Relaxed structures from a DFT study of the reaction NH* → H* + N* on Ru(0001) precovered with 9.8 NH per nm²

They can include metastable forms and reference structures, such as a clean host or a free molecule. Learned potentials proposed many of the starting structures, and made any amorphous part.

A slab (H10N10Ru64), relaxed in rev-vdW-DF2 with the first 32 atoms held:
84
Lattice="10.8425 0 0 -5.4212 9.3898 0 0 0 22.5" pbc="T T F"
Ru 0 1.565 6
Ru 2.711 1.565 6
Ru 5.421 1.565 6
Ru 8.132 1.565 6
Ru -1.355 3.912 6
Ru 1.355 3.912 6
Ru 4.066 3.912 6
Ru 6.777 3.912 6
Ru -2.711 6.26 6
Ru 0 6.26 6
Ru 2.711 6.26 6
Ru 5.421 6.26 6
Ru -4.066 8.607 6
Ru -1.355 8.607 6
Ru 1.355 8.607 6
Ru 4.066 8.607 6
Ru 1.355 0.783 8.138
Ru 4.066 0.783 8.138
Ru 6.777 0.783 8.138
Ru 9.487 0.783 8.138
Ru 0 3.13 8.138
Ru 2.711 3.13 8.138
Ru 5.421 3.13 8.138
Ru 8.132 3.13 8.138
Ru -1.355 5.477 8.138
Ru 1.355 5.477 8.138
Ru 4.066 5.477 8.138
Ru 6.777 5.477 8.138
Ru -2.711 7.825 8.138
Ru 0 7.825 8.138
Ru 2.711 7.825 8.138
Ru 5.421 7.825 8.138
Ru 5.41 1.576 10.238
Ru 8.14 1.58 10.235
Ru -1.369 3.924 10.218
Ru 4.079 3.93 10.22
Ru 4.075 8.597 10.247
Ru -0.002 1.558 10.293
Ru 2.713 1.559 10.293
Ru 1.351 3.907 10.257
Ru 6.772 3.912 10.341
Ru 2.717 6.25 10.263
Ru -2.707 6.269 10.253
Ru -0.008 6.252 10.267
Ru 5.41 6.271 10.253
Ru -4.071 8.588 10.266
Ru -1.369 8.597 10.25
Ru 1.351 8.62 10.281
Ru 1.356 5.563 12.327
Ru 4.1 0.761 12.441
Ru 6.776 0.811 12.429
Ru 9.454 0.761 12.438
Ru 2.637 3.109 12.448
Ru 5.397 3.136 12.448
Ru 8.157 3.137 12.442
Ru -1.314 5.46 12.429
Ru 4.023 5.466 12.431
Ru 0.08 7.775 12.395
Ru 2.637 7.778 12.384
Ru 1.358 0.864 12.47
Ru 0.071 3.106 12.452
Ru 6.779 5.452 12.458
Ru -2.681 7.83 12.532
Ru 5.391 7.832 12.533
N 5.424 1.578 13.678
N 8.13 1.578 13.675
N -1.266 3.911 13.665
N 3.976 3.912 13.662
N -2.668 6.193 13.68
N 5.383 6.193 13.678
N -1.217 8.577 13.668
N 3.929 8.578 13.67
N -4.064 8.699 13.695
N 1.356 2.368 13.794
H 5.438 1.558 14.706
H 8.116 1.559 14.702
H -1.281 3.907 14.692
H 3.99 3.908 14.689
H -2.643 6.193 14.708
H 5.362 6.189 14.707
H -1.213 8.598 14.695
H 3.93 8.605 14.697
H -4.062 8.699 14.724
H 1.357 2.395 14.819
